Relaxed crystal structures

RaTi2O5 (C2), relaxed in r2SCAN:
{"group": "C2", "cell": {"a": 17.025, "b": 3.954, "c": 9.623, "beta": 103.13}, "sites": [["Ra", "2a", 0, 0, 0], ["Ra", "4c", 0.1303, 0.9978, 0.48], ["Ti", "4c", 0.0391, 0.4693, 0.7095], ["Ti", "4c", 0.1674, 0.5053, 0.1941], ["Ti", "4c", 0.2064, 0.5103, 0.8739], ["O", "2b", 0, 0.5089, 0.5], ["O", "4c", 0.0356, 0.0195, 0.7096], ["O", "4c", 0.0595, 0.5108, 0.2167], ["O", "4c", 0.1085, 0.5049, 0.9246], ["O", "4c", 0.1522, 0.5068, 0.6897], ["O", "4c", 0.1761, 0.0065, 0.1616], ["O", "4c", 0.2134, 0.5033, 0.3719], ["O", "4c", 0.2357, 0.0073, 0.9006]]}

RaZr2O5 (C2/m), relaxed in r2SCAN:
{"group": "C2/m", "cell": {"a": 18.415, "b": 4.148, "c": 10.012, "beta": 102.92}, "sites": [["Ra", "2a", 0, 0, 0], ["Ra", "4i", 0.1426, 0, 0.4949], ["Zr", "4i", 0.2931, 0, 0.1278], ["Zr", "4i", 0.3393, 0, 0.8146], ["Zr", "4i", 0.4634, 0, 0.2917], ["O", "2d", 0, 0.5, 0.5], ["O", "4i", 0.0341, 0, 0.7173], ["O", "4i", 0.1778, 0, 0.1609], ["O", "4i", 0.237, 0, 0.9005], ["O", "4i", 0.2942, 0, 0.6229], ["O", "4i", 0.3515, 0, 0.3166], ["O", "4i", 0.3888, 0, 0.0645], ["O", "4i", 0.446, 0, 0.8022]]}
